Relaxed structures: P63/mmc PtSb(10-10) on Fm-3m NaH(100)

4 cells of PtSb(10-10) on 8 of NaH(100), with [1-21-3] along [011]; the film is strained by +1.7% and −3.0% in the plane and +0.8% along its normal. The learned potential PET-MAD placed the film on the substrate, for up to three pairs of terminations. DFT then relaxed up to 6 Å on each side of the interface, with the rest of the substrate held and the rest of the film rigid, and the same atoms of each slab alone.

The interface (64 H, 64 Na, 32 Pt and 32 Sb atoms), relaxed in r2SCAN+rVV10:
192
Lattice="-6.7302 0 0 -3.3651 -13.4605 0 0 0 46.08" pbc="T T F"
H -6.732 -13.457 6.738
H -3.367 -13.457 6.738
H -6.732 -10.091 6.738
H -3.367 -10.091 6.738
H -6.732 -6.726 6.738
H -3.367 -6.726 6.738
H -6.732 -3.361 6.738
H -3.367 -3.361 6.738
Na -8.41 -11.778 6.76
Na -5.045 -11.778 6.76
Na -8.41 -8.413 6.76
Na -5.045 -8.413 6.76
Na -5.045 -5.048 6.76
Na -1.68 -5.048 6.76
Na -5.045 -1.682 6.76
Na -1.68 -1.682 6.76
Na -10.085 -13.454 9.128
Na -6.72 -13.454 9.128
H -8.41 -11.771 9.134
H -5.045 -11.771 9.134
Na -6.72 -10.089 9.128
Na -3.355 -10.089 9.128
H -8.41 -8.406 9.134
H -5.045 -8.406 9.134
Na -6.72 -6.723 9.128
Na -3.355 -6.723 9.128
H -5.045 -5.041 9.134
H -1.68 -5.041 9.134
Na -6.72 -3.358 9.128
Na -3.355 -3.358 9.128
H -5.045 -1.676 9.134
H -1.68 -1.676 9.134
Na -8.413 -11.778 11.502
Na -5.048 -11.778 11.502
H -6.73 -10.095 11.502
H -3.365 -10.095 11.502
Na -8.413 -8.413 11.502
Na -5.048 -8.413 11.502
H -6.73 -6.73 11.502
H -3.365 -6.73 11.502
Na -5.048 -5.048 11.502
Na -1.683 -5.048 11.502
H -6.73 -3.365 11.502
H -3.365 -3.365 11.502
Na -5.048 -1.683 11.502
Na -1.683 -1.683 11.502
H -3.365 0 11.502
H 0 0 11.502
H -8.413 -11.778 13.882
H -5.048 -11.778 13.882
Na -6.73 -10.095 13.882
Na -3.365 -10.095 13.882
H -8.413 -8.413 13.882
H -5.048 -8.413 13.882
Na -6.73 -6.73 13.882
Na -3.365 -6.73 13.882
H -5.048 -5.048 13.882
H -1.683 -5.048 13.882
Na -6.73 -3.365 13.882
Na -3.365 -3.365 13.882
H -5.048 -1.683 13.882
H -1.683 -1.683 13.882
Na -3.365 0 13.882
Na 0 0 13.882
Na -8.413 -11.778 16.261
Na -5.048 -11.778 16.261
H -6.73 -10.095 16.261
H -3.365 -10.095 16.261
Na -8.413 -8.413 16.261
Na -5.048 -8.413 16.261
H -6.73 -6.73 16.261
H -3.365 -6.73 16.261
Na -5.048 -5.048 16.261
Na -1.683 -5.048 16.261
H -6.73 -3.365 16.261
H -3.365 -3.365 16.261
Na -5.048 -1.683 16.261
Na -1.683 -1.683 16.261
H -3.365 0 16.261
H 0 0 16.261
H -8.413 -11.778 18.641
H -5.048 -11.778 18.641
Na -6.73 -10.095 18.641
Na -3.365 -10.095 18.641
H -8.413 -8.413 18.641
H -5.048 -8.413 18.641
Na -6.73 -6.73 18.641
Na -3.365 -6.73 18.641
H -5.048 -5.048 18.641
H -1.683 -5.048 18.641
Na -6.73 -3.365 18.641
Na -3.365 -3.365 18.641
H -5.048 -1.683 18.641
H -1.683 -1.683 18.641
Na -3.365 0 18.641
Na 0 0 18.641
H -3.366 -13.457 21.033
Na -8.419 -11.777 21.029
Na -5.044 -11.778 21.034
H -6.733 -10.098 21.04
H -3.363 -10.085 20.995
Na -8.393 -8.411 21.034
Na -5.066 -8.42 21.037
H -6.728 -6.718 21.031
Na -5.026 -5.037 21.035
Na -1.703 -5.048 21.043
H -6.731 -3.373 21.019
Na -5.063 -1.678 21.039
Na -1.672 -1.669 21.032
H -3.367 0 20.988
H -3.365 -6.739 21.051
H -3.364 -3.356 21.05
Na -6.754 -13.434 23.255
Na -3.345 -10.089 23.27
Na -6.773 -3.337 23.349
H -8.419 -11.771 23.398
H -5.045 -11.776 23.446
H -5.052 -8.416 23.404
Na -6.688 -6.717 23.39
H -1.678 -5.056 23.423
H -5.046 -5.027 23.441
H -5.045 -1.688 23.438
H -1.683 -1.666 23.407
H -8.41 -8.399 23.466
Na -3.393 -6.733 23.514
Na -3.336 -3.338 23.561
Na -10.087 -13.452 23.704
Na -6.733 -10.115 23.676
Sb -3.908 -10.451 26.345
Sb -8.114 -7.088 26.32
Sb -5.566 -3.705 26.325
Sb -3.043 -0.341 26.347
Pt -4.126 -12.97 27.522
Pt -6.195 -11.239 27.531
Pt -8.333 -9.603 27.521
Pt -3.67 -7.879 27.514
Pt -5.814 -6.237 27.502
Pt -1.144 -4.512 27.518
Pt -3.291 -2.875 27.504
Pt -5.352 -1.143 27.534
Sb -5.998 -8.735 28.545
Sb -3.48 -5.377 28.539
Sb -0.96 -2.013 28.544
Sb -8.526 -12.103 28.55
Sb -5.163 -12.112 29.873
Sb -2.644 -8.742 29.863
Sb -6.846 -5.382 29.855
Sb -4.318 -2.022 29.865
Pt -7.485 -12.961 31.025
Pt -2.841 -11.263 31.025
Pt -4.96 -9.589 31.026
Pt -7.05 -7.901 31.02
Pt -2.434 -6.223 31.023
Pt -4.528 -4.543 31.019
Pt -6.642 -2.864 31.023
Pt -2.001 -1.175 31.024
Sb -7.264 -10.432 32.214
Sb -4.74 -7.067 32.214
Sb -2.217 -3.702 32.214
Sb -6.423 -0.337 32.214
Sb -3.898 -10.432 33.426
Sb -8.105 -7.067 33.426
Sb -5.581 -3.702 33.426
Sb -3.057 -0.336 33.426
Pt -4.108 -12.952 34.618
Pt -6.211 -11.279 34.617
Pt -8.314 -9.587 34.618
Pt -3.687 -7.913 34.617
Pt -5.79 -6.222 34.618
Pt -1.163 -4.548 34.617
Pt -3.267 -2.857 34.618
Pt -5.37 -1.183 34.617
Sb -8.525 -12.116 35.794
Sb -6.002 -8.751 35.794
Sb -3.478 -5.386 35.794
Sb -0.954 -2.021 35.794
Sb -5.159 -12.119 37.079
Sb -2.635 -8.754 37.079
Sb -6.841 -5.389 37.079
Sb -4.317 -2.024 37.079
Pt -7.487 -12.979 38.137
Pt -2.829 -11.267 38.14
Pt -4.963 -9.614 38.137
Pt -7.035 -7.902 38.14
Pt -2.439 -6.249 38.137
Pt -4.511 -4.537 38.14
Pt -6.646 -2.884 38.137
Pt -1.987 -1.172 38.14
Sb -7.26 -10.439 39.349
Sb -4.737 -7.074 39.349
Sb -2.213 -3.708 39.349
Sb -6.419 -0.343 39.349

The strained slab of P63/mmc PtSb(10-10) alone (32 Pt and 32 Sb atoms), relaxed in r2SCAN+rVV10:
64
Lattice="-6.7302 0 0 -3.3651 -13.4605 0 0 0 26.88" pbc="T T F"
Sb -3.898 -10.425 6.94
Sb -8.104 -7.06 6.94
Sb -5.581 -3.695 6.94
Sb -3.057 -0.33 6.94
Pt -4.129 -12.968 8.14
Pt -6.191 -11.247 8.139
Pt -8.335 -9.603 8.14
Pt -3.668 -7.882 8.139
Pt -5.811 -6.238 8.14
Pt -1.144 -4.517 8.139
Pt -3.288 -2.873 8.141
Pt -5.35 -1.151 8.139
Sb -8.525 -12.107 9.16
Sb -6.002 -8.742 9.16
Sb -3.478 -5.377 9.16
Sb -0.954 -2.012 9.159
Sb -5.16 -12.105 10.483
Sb -2.636 -8.74 10.483
Sb -6.843 -5.375 10.483
Sb -4.319 -2.01 10.483
Pt -7.479 -12.947 11.643
Pt -2.841 -11.263 11.642
Pt -4.955 -9.582 11.643
Pt -7.048 -7.897 11.642
Pt -2.431 -6.217 11.643
Pt -4.524 -4.532 11.642
Pt -6.637 -2.851 11.643
Pt -2 -1.167 11.642
Sb -7.264 -10.421 12.835
Sb -4.74 -7.056 12.835
Sb -2.216 -3.691 12.835
Sb -6.423 -0.326 12.835
Sb -3.898 -10.421 14.047
Sb -8.104 -7.056 14.047
Sb -5.581 -3.691 14.047
Sb -3.057 -0.326 14.047
Pt -4.107 -12.941 15.239
Pt -6.211 -11.268 15.238
Pt -8.314 -9.576 15.239
Pt -3.687 -7.903 15.238
Pt -5.79 -6.211 15.239
Pt -1.163 -4.537 15.238
Pt -3.266 -2.846 15.239
Pt -5.37 -1.172 15.238
Sb -8.525 -12.105 16.415
Sb -6.001 -8.74 16.415
Sb -3.477 -5.375 16.415
Sb -0.954 -2.01 16.415
Sb -5.158 -12.108 17.7
Sb -2.634 -8.743 17.7
Sb -6.841 -5.378 17.7
Sb -4.317 -2.013 17.7
Pt -7.487 -12.968 18.758
Pt -2.828 -11.256 18.761
Pt -4.963 -9.603 18.758
Pt -7.035 -7.891 18.761
Pt -2.439 -6.238 18.758
Pt -4.511 -4.526 18.761
Pt -6.645 -2.873 18.758
Pt -1.987 -1.161 18.761
Sb -7.26 -10.428 19.969
Sb -4.736 -7.063 19.969
Sb -2.212 -3.698 19.969
Sb -6.419 -0.332 19.969
